Relaxed surfaces of Tl2Li2SnTe4 (Ibam)

Miller indices refer to the conventional cell with roughly a = 6.3 Å, b = 12.7 Å, c = 14.3 Å. A slab's termination, or an adsorbate's site, needn't be the most stable one. Unless it was free, the lattice is the bulk crystal's, which may come from another functional.

A (001) slab with H added as an adsorbate (1 H, 4 Li, 2 Sn, 8 Te and 4 Tl atoms, net moment 1 μB), relaxed in r2SCAN+rVV10 with the first 12 atoms held:
19
Lattice="6.2437 0 0 0 12.412 0 0 0 21.8276" pbc="T T F"
Tl 1.37 1.363 6.558
Tl 1.752 7.569 6.558
Te 4.524 1.656 7.872
Te 4.841 7.862 7.872
Te 1.449 4.649 8.017
Te 1.673 10.855 8.017
Li 3.179 3.351 9.648
Li 6.187 9.557 9.648
Sn 3.264 0 9.664
Li 6.187 2.855 9.68
Sn 6.101 6.206 9.664
Li 3.179 9.061 9.68
H 2.904 7.332 11.077
Te 1.63 1.524 11.303
Te 4.795 4.499 11.527
Te 4.564 10.778 11.484
Te 1.482 7.912 11.76
Tl 1.682 4.535 12.842
Tl 1.472 11.17 12.94

A (001) slab with H added as an adsorbate (1 H, 4 Li, 2 Sn, 8 Te and 4 Tl atoms, net moment 0.3 μB), relaxed in r2SCAN+rVV10 with the first 12 atoms held:
19
Lattice="6.2437 0 0 0 12.412 0 0 0 21.8276" pbc="T T F"
Tl 1.37 1.363 6.558
Tl 1.752 7.569 6.558
Te 4.524 1.656 7.872
Te 4.841 7.862 7.872
Te 1.449 4.649 8.017
Te 1.673 10.855 8.017
Li 3.179 3.351 9.648
Li 6.187 9.557 9.648
Sn 3.264 0 9.664
Li 6.187 2.855 9.68
Sn 6.101 6.206 9.664
Li 3.179 9.061 9.68
Te 1.668 1.548 11.312
Te 1.437 7.771 11.335
Te 4.532 10.751 11.447
Te 4.908 4.523 11.509
Tl 1.863 4.802 12.347
Tl 1.377 11.045 12.823
H 1.935 4.786 14.15

A (001) slab with H added as an adsorbate (1 H, 4 Li, 2 Sn, 8 Te and 4 Tl atoms, net moment 1 μB), relaxed in r2SCAN+rVV10 with the first 12 atoms held:
19
Lattice="6.2437 0 0 0 12.412 0 0 0 21.8276" pbc="T T F"
Tl 1.37 1.363 6.558
Tl 1.752 7.569 6.558
Te 4.524 1.656 7.872
Te 4.841 7.862 7.872
Te 1.449 4.649 8.017
Te 1.673 10.855 8.017
Li 3.179 3.351 9.648
Li 6.187 9.557 9.648
Sn 3.264 0 9.664
Li 6.187 2.855 9.68
Sn 6.101 6.206 9.664
Li 3.179 9.061 9.68
H 4.762 8.585 9.46
Te 1.661 1.527 11.302
Te 1.45 7.85 11.334
Te 4.54 10.713 11.419
Te 4.87 4.467 11.503
Tl 1.78 4.867 12.761
Tl 1.371 10.982 12.799

A (001) slab (4 Li, 2 Sn, 8 Te and 4 Tl atoms), relaxed in r2SCAN+rVV10 with the first 12 atoms held:
18
Lattice="6.2437 0 0 0 12.412 0 0 0 21.8276" pbc="T T F"
Tl 1.37 1.363 6.558
Tl 1.752 7.569 6.558
Te 4.524 1.656 7.872
Te 4.841 7.862 7.872
Te 1.449 4.649 8.017
Te 1.673 10.855 8.017
Li 3.179 3.351 9.648
Li 6.187 9.557 9.648
Sn 3.264 0 9.664
Li 6.187 2.855 9.68
Sn 6.101 6.206 9.664
Li 3.179 9.061 9.68
Te 1.67 1.555 11.313
Te 1.44 7.767 11.315
Te 4.837 4.55 11.452
Te 4.523 10.755 11.454
Tl 1.749 4.834 12.78
Tl 1.371 11.041 12.78
